Relaxed structures from a DFT study of As on N's site at the coherent twin boundary on (111) in BN (F-43m)

They can include metastable forms and reference structures, such as a clean host or a free molecule. Learned potentials proposed many of the starting structures, and made any amorphous part.

A guest at one site (AsB192N191), relaxed in r2SCAN:
384
Lattice="7.6573 -4.4209 0 0 8.8419 0 0 0 33.382" pbc="T T T"
N 3.828 -2.21 1.54
N 6.381 -2.21 1.54
N 0 0 1.54
N 2.552 0 1.54
N 5.105 0 1.54
N 1.276 2.211 1.54
N 3.828 2.211 1.54
N 6.381 2.211 1.54
N 0 4.421 1.54
N 2.552 4.421 1.54
N 5.105 4.421 1.54
N 1.276 6.632 1.54
B 5.105 -2.947 2.059
B 1.276 -0.737 2.059
B 3.828 -0.737 2.059
B 6.381 -0.737 2.059
B 0 1.474 2.059
B 2.552 1.474 2.059
B 5.105 1.474 2.059
B 1.276 3.684 2.059
B 3.828 3.684 2.059
B 6.381 3.684 2.059
B 0 5.895 2.059
B 2.552 5.895 2.059
N 5.105 -2.947 3.619
N 1.276 -0.737 3.619
N 3.828 -0.737 3.619
N 6.381 -0.737 3.619
N 0 1.474 3.619
N 2.552 1.474 3.619
N 5.105 1.474 3.619
N 1.276 3.684 3.619
N 3.828 3.684 3.619
N 6.381 3.684 3.619
N 0 5.895 3.619
N 2.552 5.895 3.619
B 6.381 -3.684 4.138
B 2.552 -1.474 4.138
B 5.105 -1.474 4.138
B 1.276 0.737 4.139
B 3.828 0.737 4.139
B 6.381 0.737 4.138
B 0 2.947 4.138
B 2.552 2.947 4.139
B 5.105 2.947 4.138
B 1.276 5.158 4.138
B 3.828 5.158 4.138
B 0 7.368 4.138
N 6.381 -3.684 5.698
N 2.552 -1.474 5.699
N 5.105 -1.474 5.698
N 1.276 0.737 5.699
N 3.828 0.737 5.699
N 6.381 0.737 5.698
N 0 2.947 5.699
N 2.552 2.947 5.699
N 5.105 2.947 5.699
N 1.276 5.158 5.698
N 3.828 5.158 5.698
N 0 7.368 5.698
B 3.829 -2.21 6.217
B 6.381 -2.211 6.217
B 0 0 6.218
B 2.552 0 6.218
B 5.105 0 6.218
B 1.276 2.211 6.218
B 3.828 2.211 6.218
B 6.381 2.21 6.217
B 0 4.421 6.217
B 2.552 4.421 6.218
B 5.105 4.421 6.217
B 1.276 6.631 6.217
N 3.829 -2.21 7.777
N 6.381 -2.211 7.777
N 2.552 0 7.778
N 5.105 0 7.777
N 1.276 2.211 7.778
N 3.829 2.211 7.778
N 6.381 2.21 7.777
N 0 4.421 7.777
N 2.552 4.422 7.777
N 5.104 4.421 7.777
N 7.656 4.421 7.777
N 1.275 6.632 7.777
B 5.105 -2.947 8.302
B 7.656 -2.948 8.301
B 3.829 -0.737 8.301
B 6.383 -0.738 8.301
B 2.552 1.474 8.302
B 5.105 1.473 8.301
B 1.276 3.685 8.301
B 3.828 3.685 8.301
B 6.379 3.683 8.301
B 0 5.895 8.302
B 2.552 5.897 8.301
B 1.275 8.105 8.301
N 5.105 -2.947 9.878
N 7.655 -2.949 9.873
N 3.831 -0.738 9.873
N 6.385 -0.739 9.873
N 2.552 1.474 9.874
N 5.107 1.472 9.873
N 1.276 3.687 9.873
N 3.828 3.687 9.873
N 6.377 3.682 9.873
N 0 5.895 9.878
N 2.552 5.899 9.873
N 1.274 8.104 9.873
B 3.829 -2.209 10.399
B 6.382 -2.212 10.399
B 2.552 -0.002 10.394
B 5.112 -0.004 10.391
B 1.274 2.212 10.394
B 3.831 2.212 10.394
B 6.38 2.209 10.399
B 0.002 4.421 10.399
B 2.552 4.429 10.391
B 5.103 4.421 10.399
B 7.65 4.417 10.391
B 1.275 6.633 10.399
N 2.552 -0.005 11.949
N 5.118 -0.008 11.944
N 1.271 2.213 11.949
N 3.833 2.213 11.949
N 2.552 4.437 11.944
N 7.644 4.413 11.944
N 3.83 -2.208 11.964
N 6.382 -2.213 11.964
N 6.38 2.208 11.964
N 0.002 4.421 11.964
N 5.102 4.421 11.964
N 1.274 6.634 11.964
B 2.552 -1.473 12.483
B 5.109 -1.476 12.482
B 1.253 0.724 12.451
B 3.851 0.724 12.451
B 6.385 0.734 12.482
B 0 2.947 12.483
B 5.104 2.947 12.483
B 7.653 2.945 12.482
B 2.552 2.974 12.451
B 1.276 5.163 12.482
B 3.828 5.163 12.482
B 6.377 5.155 12.482
N 1.244 0.718 13.987
N 3.86 0.718 13.987
N 2.552 2.984 13.987
N 5.108 -1.477 14.052
N 7.655 -1.472 14.055
N 6.386 0.736 14.052
N 5.107 2.949 14.055
N 7.653 2.944 14.052
N 1.275 5.163 14.052
N 3.83 5.163 14.052
N 6.376 5.156 14.052
N 2.552 7.366 14.055
B 2.552 1.474 14.328
B 5.105 -2.947 14.578
B 7.644 -2.944 14.571
B 3.832 -0.75 14.571
B 6.378 -0.735 14.581
B 5.118 1.477 14.571
B 1.266 3.694 14.571
B 3.838 3.694 14.571
B 6.383 3.686 14.581
B 0 5.895 14.578
B 2.552 5.892 14.581
B 1.272 8.092 14.571
N 5.105 -2.947 16.152
N 7.585 -2.938 16.158
N 3.857 -0.804 16.158
N 6.373 -0.732 16.153
As 2.552 1.474 16.151
N 5.177 1.483 16.158
N 1.232 3.742 16.158
N 3.873 3.742 16.158
N 6.389 3.689 16.153
N 0 5.895 16.152
N 2.552 5.886 16.153
N 1.248 8.038 16.158
B 6.345 -2.206 16.677
B 5.112 -0.004 16.683
B 7.636 0.029 16.677
B 6.417 2.215 16.677
B 2.552 4.43 16.683
B 7.65 4.417 16.683
B 5.126 4.45 16.677
B 1.261 6.598 16.677
B 3.843 6.598 16.677
B 2.552 -0.236 16.764
B 1.071 2.329 16.764
B 4.033 2.329 16.764
N 0.001 0.001 18.25
N 5.103 0.001 18.25
N 2.552 4.42 18.25
N 6.369 -2.205 18.256
N 2.552 -0.052 18.306
N 7.646 0.007 18.256
N 1.231 2.237 18.306
N 3.874 2.237 18.306
N 6.393 2.216 18.256
N 5.115 4.428 18.256
N 1.275 6.619 18.256
N 3.829 6.619 18.256
B 6.381 -3.678 18.776
B 5.099 -1.476 18.776
B 7.634 -1.46 18.809
B 1.267 0.732 18.786
B 3.838 0.732 18.786
B 6.38 0.743 18.776
B 2.552 2.958 18.786
B 5.128 2.961 18.809
B 1.271 5.154 18.776
B 3.833 5.154 18.776
B 2.552 7.341 18.809
B 0.005 7.366 18.776
N 6.384 -3.681 20.342
N 5.101 -1.473 20.342
N 1.274 0.736 20.346
N 3.83 0.736 20.346
N 6.378 0.74 20.342
N 2.552 2.95 20.346
N 1.275 5.154 20.342
N 3.83 5.154 20.342
N 0.004 7.369 20.342
N 7.643 -1.465 20.359
N 5.119 2.956 20.359
N 2.552 7.352 20.359
B 5.105 -2.947 20.861
B 7.654 -2.945 20.867
B 3.828 -0.74 20.867
B 6.374 -0.733 20.87
B 2.552 1.474 20.862
B 5.108 1.476 20.867
B 1.273 3.686 20.867
B 3.832 3.686 20.867
B 6.388 3.688 20.87
B 0 5.895 20.861
B 2.552 5.887 20.87
B 1.277 8.101 20.867
N 5.105 -2.947 22.424
N 1.276 -0.737 22.427
N 3.828 -0.737 22.427
N 6.377 -0.734 22.429
N -0.001 1.474 22.427
N 2.552 1.474 22.424
N 5.105 1.474 22.427
N 1.275 3.684 22.427
N 3.829 3.684 22.427
N 6.385 3.687 22.429
N 0 5.895 22.424
N 2.552 5.89 22.429
B 6.38 -2.21 22.945
B 0.001 0.001 22.948
B 2.552 0 22.945
B 5.103 0.001 22.948
B 7.656 0.001 22.945
B 1.276 2.211 22.945
B 3.829 2.211 22.945
B 6.382 2.211 22.945
B 2.552 4.42 22.948
B 5.106 4.422 22.945
B 1.276 6.63 22.945
B 3.828 6.63 22.945
N 3.829 -2.211 24.505
N 6.38 -2.21 24.505
N 0.001 0.001 24.507
N 2.552 0 24.505
N 5.104 0.001 24.507
N 1.276 2.211 24.505
N 3.828 2.211 24.505
N 6.381 2.211 24.505
N -0.001 4.421 24.505
N 2.552 4.42 24.507
N 5.105 4.421 24.505
N 1.276 6.631 24.505
B 6.381 -3.684 25.029
B 2.552 -1.474 25.029
B 5.104 -1.473 25.029
B 1.276 0.737 25.03
B 3.828 0.737 25.03
B 6.381 0.737 25.029
B 0 2.947 25.029
B 2.552 2.947 25.03
B 5.105 2.947 25.029
B 1.276 5.158 25.029
B 3.829 5.158 25.029
B 0 7.368 25.029
N 6.381 -3.684 26.602
N 2.552 -1.474 26.602
N 5.105 -1.474 26.602
N 1.276 0.737 26.602
N 3.828 0.737 26.602
N 6.381 0.737 26.602
N 0 2.947 26.602
N 2.552 2.947 26.602
N 5.105 2.947 26.602
N 1.276 5.158 26.602
N 3.829 5.158 26.602
N 0 7.368 26.602
B 3.828 -2.21 27.124
B 6.381 -2.21 27.124
B 0 0 27.124
B 2.552 0 27.124
B 5.105 0 27.124
B 1.276 2.211 27.124
B 3.828 2.211 27.124
B 6.381 2.211 27.124
B 0 4.421 27.124
B 2.552 4.421 27.124
B 5.105 4.421 27.124
B 1.276 6.631 27.124
N 3.828 -2.21 28.683
N 6.381 -2.21 28.683
N 0 0 28.683
N 2.552 0 28.683
N 5.105 0 28.683
N 1.276 2.211 28.683
N 3.828 2.211 28.683
N 6.381 2.211 28.683
N 0 4.421 28.683
N 2.552 4.421 28.683
N 5.105 4.421 28.683
N 1.276 6.631 28.683
B 5.105 -2.947 29.203
B 1.276 -0.737 29.203
B 3.828 -0.737 29.203
B 6.381 -0.737 29.203
B 0 1.474 29.203
B 2.552 1.474 29.203
B 5.105 1.474 29.203
B 1.276 3.684 29.203
B 3.828 3.684 29.203
B 6.381 3.684 29.203
B 0 5.895 29.203
B 2.552 5.895 29.203
N 5.105 -2.947 30.763
N 1.276 -0.737 30.763
N 3.828 -0.737 30.763
N 6.381 -0.737 30.763
N 0 1.474 30.763
N 2.552 1.474 30.763
N 5.105 1.474 30.763
N 1.276 3.684 30.763
N 3.828 3.684 30.763
N 6.381 3.684 30.763
N 0 5.895 30.763
N 2.552 5.895 30.763
B 6.381 -3.684 31.282
B 2.552 -1.474 31.282
B 5.105 -1.474 31.282
B 1.276 0.737 31.282
B 3.828 0.737 31.282
B 6.381 0.737 31.282
B 0 2.947 31.282
B 2.552 2.947 31.282
B 5.105 2.947 31.282
B 1.276 5.158 31.282
B 3.828 5.158 31.282
B 0 7.368 31.282
N 6.381 -3.684 32.842
N 2.552 -1.474 32.842
N 5.105 -1.474 32.842
N 1.276 0.737 32.842
N 3.828 0.737 32.842
N 6.381 0.737 32.842
N 0 2.947 32.842
N 2.552 2.947 32.842
N 5.105 2.947 32.842
N 1.276 5.158 32.842
N 3.828 5.158 32.842
N 0 7.368 32.842
B 3.828 -2.21 33.362
B 6.381 -2.21 33.362
B 0 0 33.362
B 2.552 0 33.362
B 5.105 0 33.362
B 1.276 2.211 33.362
B 3.828 2.211 33.362
B 6.381 2.211 33.362
B 0 4.421 33.362
B 2.552 4.421 33.362
B 5.105 4.421 33.362
B 1.276 6.631 33.362

A guest at one site (AsB192N191), relaxed in r2SCAN:
384
Lattice="7.6573 -4.4209 0 0 8.8419 0 0 0 33.382" pbc="T T T"
N 3.837 -2.215 1.546
As 0 0 1.545
N 5.105 0 1.546
N 3.821 2.206 1.546
N 0 4.43 1.546
N 2.553 4.421 1.546
N 6.353 -2.143 1.552
N 2.625 -0.009 1.552
N 6.337 2.153 1.552
N 1.305 2.278 1.552
N 5.033 4.412 1.552
N 1.321 6.574 1.552
B 5.098 -2.943 2.077
B 3.865 -0.741 2.071
B 6.367 -0.703 2.071
B 5.084 1.445 2.071
B 2.56 1.478 2.077
B 1.291 3.718 2.071
B 3.793 3.68 2.071
B 0 5.886 2.077
B 2.574 5.866 2.071
B 1.481 -0.855 2.158
B 0 1.71 2.158
B 6.177 3.566 2.158
N 5.106 -2.948 3.644
N 3.841 -0.742 3.65
N 6.38 -0.724 3.65
N 2.551 1.473 3.644
N 5.094 1.467 3.65
N 1.277 3.697 3.65
N 3.817 3.679 3.65
N 0 5.896 3.644
N 2.563 5.888 3.65
N 1.322 -0.763 3.7
N 0 1.526 3.7
N 6.336 3.658 3.7
B 6.372 -3.679 4.18
B 2.576 -1.487 4.203
B 5.111 -1.471 4.17
B 1.286 0.742 4.18
B 3.828 0.731 4.17
B 6.376 0.741 4.17
B 5.082 2.934 4.203
B 0 2.975 4.203
B 2.547 2.95 4.17
B 1.282 5.162 4.17
B 3.829 5.152 4.17
B 0 7.358 4.18
N 6.379 -3.683 5.74
N 5.109 -1.474 5.736
N 1.278 0.738 5.74
N 3.826 0.734 5.736
N 6.38 0.741 5.736
N 2.549 2.947 5.736
N 1.278 5.162 5.736
N 3.832 5.155 5.736
N 0 7.366 5.74
N 2.567 -1.482 5.753
N 5.091 2.939 5.753
N 0 2.964 5.753
B 3.836 -2.214 6.264
B 6.382 -2.207 6.261
B 0 0 6.256
B 2.556 -0.002 6.261
B 5.105 0 6.255
B 1.276 2.214 6.261
B 3.822 2.207 6.264
B 6.378 2.209 6.261
B 0 4.429 6.264
B 2.553 4.421 6.255
B 5.102 4.419 6.261
B 1.28 6.63 6.261
N 3.833 -2.213 7.822
N 6.382 -2.21 7.82
N 0 0 7.818
N 2.553 0 7.82
N 5.105 0 7.817
N 1.276 2.211 7.82
N 3.825 2.208 7.822
N 6.381 2.211 7.82
N 0 4.426 7.822
N 2.553 4.421 7.817
N 5.105 4.421 7.82
N 1.277 6.631 7.82
B 5.106 -2.948 8.346
B 1.277 -0.737 8.343
B 3.83 -0.737 8.343
B 6.381 -0.735 8.343
B 0 1.474 8.343
B 2.552 1.473 8.346
B 5.104 1.473 8.343
B 1.276 3.686 8.343
B 3.828 3.684 8.343
B 6.381 3.684 8.343
B 0 5.896 8.346
B 2.554 5.894 8.343
N 5.106 -2.947 9.917
N 1.276 -0.737 9.916
N 3.829 -0.737 9.916
N 6.381 -0.736 9.916
N 0 1.474 9.916
N 2.552 1.474 9.917
N 5.105 1.474 9.916
N 1.277 3.685 9.916
N 3.829 3.684 9.916
N 6.381 3.684 9.916
N 0 5.896 9.917
N 2.553 5.895 9.916
B 3.829 -2.21 10.439
B 6.382 -2.21 10.439
B 0 0 10.438
B 2.553 0 10.439
B 5.105 0 10.438
B 1.276 2.211 10.439
B 3.829 2.211 10.439
B 6.381 2.211 10.439
B 0 4.422 10.439
B 2.553 4.421 10.438
B 5.105 4.421 10.439
B 1.277 6.632 10.439
N 3.829 -2.21 11.998
N 6.382 -2.21 11.998
N 0 0 11.997
N 2.553 0 11.998
N 5.105 0 11.998
N 1.276 2.211 11.998
N 3.829 2.211 11.998
N 6.381 2.211 11.998
N 0 4.421 11.998
N 2.553 4.421 11.998
N 5.105 4.421 11.998
N 1.277 6.632 11.998
B 6.381 -3.684 12.517
B 2.553 -1.473 12.517
B 5.105 -1.473 12.517
B 1.276 0.737 12.517
B 3.829 0.737 12.517
B 6.381 0.737 12.517
B 0 2.948 12.517
B 2.553 2.948 12.517
B 5.105 2.948 12.517
B 1.277 5.158 12.517
B 3.829 5.158 12.517
B 0 7.369 12.517
N 6.381 -3.684 14.077
N 2.553 -1.473 14.077
N 5.105 -1.473 14.077
N 1.276 0.737 14.077
N 3.829 0.737 14.077
N 6.381 0.737 14.077
N 0 2.948 14.077
N 2.553 2.948 14.077
N 5.105 2.948 14.077
N 1.277 5.158 14.077
N 3.829 5.158 14.077
N 0 7.369 14.077
B 5.105 -2.947 14.596
B 1.276 -0.737 14.596
B 3.829 -0.737 14.596
B 6.381 -0.736 14.596
B 0 1.474 14.596
B 2.553 1.474 14.596
B 5.105 1.474 14.596
B 1.276 3.684 14.596
B 3.829 3.684 14.596
B 6.381 3.684 14.596
B 0 5.895 14.596
B 2.553 5.895 14.596
N 5.105 -2.947 16.157
N 1.276 -0.737 16.157
N 3.829 -0.737 16.157
N 6.381 -0.737 16.157
N 0 1.474 16.157
N 2.553 1.474 16.157
N 5.105 1.474 16.157
N 1.276 3.684 16.157
N 3.829 3.684 16.157
N 6.381 3.684 16.157
N 0 5.895 16.157
N 2.553 5.895 16.157
B 3.829 -2.21 16.676
B 6.381 -2.21 16.676
B 0 0 16.676
B 2.553 0 16.676
B 5.105 0 16.676
B 1.276 2.211 16.676
B 3.829 2.211 16.676
B 6.381 2.211 16.676
B 0 4.421 16.676
B 2.553 4.421 16.676
B 5.105 4.421 16.676
B 1.276 6.632 16.676
N 3.829 -2.21 18.236
N 6.381 -2.21 18.236
N 0 0 18.236
N 2.553 0 18.236
N 5.105 0 18.236
N 1.276 2.211 18.236
N 3.829 2.211 18.236
N 6.381 2.211 18.236
N 0 4.421 18.236
N 2.553 4.421 18.236
N 5.105 4.421 18.236
N 1.276 6.632 18.236
B 6.381 -3.684 18.755
B 2.553 -1.473 18.755
B 5.105 -1.473 18.755
B 1.276 0.737 18.755
B 3.829 0.737 18.755
B 6.381 0.737 18.755
B 0 2.947 18.755
B 2.553 2.948 18.755
B 5.105 2.948 18.755
B 1.276 5.158 18.755
B 3.829 5.158 18.755
B 0 7.368 18.755
N 6.381 -3.684 20.316
N 2.553 -1.474 20.316
N 5.105 -1.474 20.316
N 1.276 0.737 20.316
N 3.829 0.737 20.316
N 6.381 0.737 20.316
N 0 2.947 20.316
N 2.553 2.947 20.316
N 5.105 2.947 20.316
N 1.276 5.158 20.316
N 3.829 5.158 20.316
N 0 7.368 20.316
B 5.105 -2.947 20.835
B 1.276 -0.737 20.835
B 3.829 -0.737 20.835
B 6.381 -0.737 20.835
B 0 1.474 20.835
B 2.553 1.474 20.835
B 5.105 1.474 20.835
B 1.276 3.684 20.835
B 3.829 3.684 20.835
B 6.381 3.684 20.835
B 0 5.895 20.835
B 2.553 5.895 20.835
N 5.105 -2.947 22.395
N 1.276 -0.737 22.395
N 3.829 -0.737 22.395
N 6.381 -0.737 22.395
N 0 1.474 22.395
N 2.553 1.474 22.395
N 5.105 1.474 22.395
N 1.276 3.684 22.395
N 3.829 3.684 22.395
N 6.381 3.684 22.395
N 0 5.895 22.395
N 2.553 5.895 22.395
B 3.829 -2.21 22.914
B 6.381 -2.21 22.914
B 0 0 22.914
B 2.553 0 22.914
B 5.105 0 22.914
B 1.277 2.211 22.914
B 3.829 2.211 22.914
B 6.381 2.21 22.914
B 0 4.421 22.914
B 2.553 4.421 22.914
B 5.105 4.421 22.914
B 1.276 6.631 22.914
N 3.829 -2.21 24.474
N 6.381 -2.21 24.474
N 0 0 24.474
N 2.553 0 24.474
N 5.105 0 24.474
N 1.277 2.211 24.474
N 3.829 2.211 24.474
N 6.381 2.21 24.474
N 0 4.421 24.474
N 2.553 4.421 24.474
N 5.105 4.421 24.474
N 1.276 6.631 24.474
B 6.381 -3.684 24.998
B 2.552 -1.473 24.997
B 5.105 -1.473 24.998
B 1.277 0.737 24.998
B 3.829 0.737 24.998
B 6.381 0.737 24.998
B 0 2.947 24.997
B 2.553 2.948 24.998
B 5.105 2.948 24.997
B 1.277 5.157 24.998
B 3.829 5.158 24.998
B 0 7.368 24.998
N 6.381 -3.684 26.571
N 2.552 -1.473 26.569
N 5.104 -1.473 26.571
N 1.277 0.737 26.571
N 3.83 0.737 26.571
N 6.381 0.736 26.571
N 0 2.947 26.569
N 2.554 2.948 26.571
N 5.106 2.948 26.569
N 1.276 5.157 26.571
N 3.828 5.158 26.571
N 0 7.368 26.571
B 3.827 -2.209 27.092
B 6.381 -2.21 27.092
B 0 0 27.093
B 2.553 0.001 27.092
B 5.105 0 27.094
B 1.277 2.211 27.092
B 3.831 2.212 27.092
B 6.381 2.21 27.092
B 0 4.418 27.092
B 2.553 4.421 27.094
B 5.104 4.421 27.092
B 1.276 6.631 27.092
N 3.825 -2.208 28.65
N 6.379 -2.209 28.651
N 0 0 28.652
N 2.555 0.001 28.651
N 5.105 0 28.656
N 1.278 2.212 28.651
N 3.833 2.213 28.65
N 6.381 2.208 28.651
N 0 4.416 28.65
N 2.553 4.421 28.656
N 5.103 4.422 28.651
N 1.276 6.629 28.651
B 5.098 -2.943 29.166
B 1.279 -0.738 29.169
B 3.828 -0.735 29.174
B 6.381 -0.738 29.174
B 0 1.476 29.169
B 2.56 1.478 29.166
B 5.107 1.474 29.174
B 1.277 3.683 29.174
B 3.83 3.686 29.174
B 6.379 3.683 29.169
B 0 5.887 29.166
B 2.551 5.895 29.174
N 5.092 -2.939 30.72
N 1.281 -0.739 30.725
N 3.828 -0.734 30.74
N 6.38 -0.739 30.74
N 0 1.479 30.725
N 2.566 1.482 30.72
N 5.108 1.474 30.74
N 1.278 3.682 30.74
N 3.83 3.687 30.74
N 6.377 3.682 30.725
N 0 5.879 30.72
N 2.55 5.894 30.74
B 6.358 -3.671 31.227
B 1.299 0.75 31.227
B 0 7.342 31.227
B 2.552 -1.473 31.259
B 5.101 -1.471 31.258
B 3.833 0.74 31.258
B 6.382 0.732 31.258
B 0 2.947 31.259
B 2.557 2.95 31.258
B 5.106 2.948 31.259
B 1.276 5.153 31.258
B 3.825 5.161 31.258
N 6.349 -3.665 32.762
N 2.555 -1.475 32.831
N 5.101 -1.47 32.828
N 3.834 0.738 32.828
N 6.38 0.732 32.828
N 1.309 0.756 32.762
N 0 2.95 32.831
N 5.103 2.946 32.831
N 2.556 2.951 32.828
N 1.278 5.153 32.828
N 3.824 5.159 32.828
N 0 7.331 32.762
B 0 0 33.104
B 6.377 -2.197 33.347
B 2.566 -0.003 33.347
B 1.281 2.224 33.347
B 6.372 2.201 33.347
B 5.092 4.418 33.347
B 1.286 6.621 33.347
B 3.831 -2.212 33.357
B 5.105 0 33.354
B 3.826 2.209 33.357
B 0 4.424 33.357
B 2.553 4.421 33.354
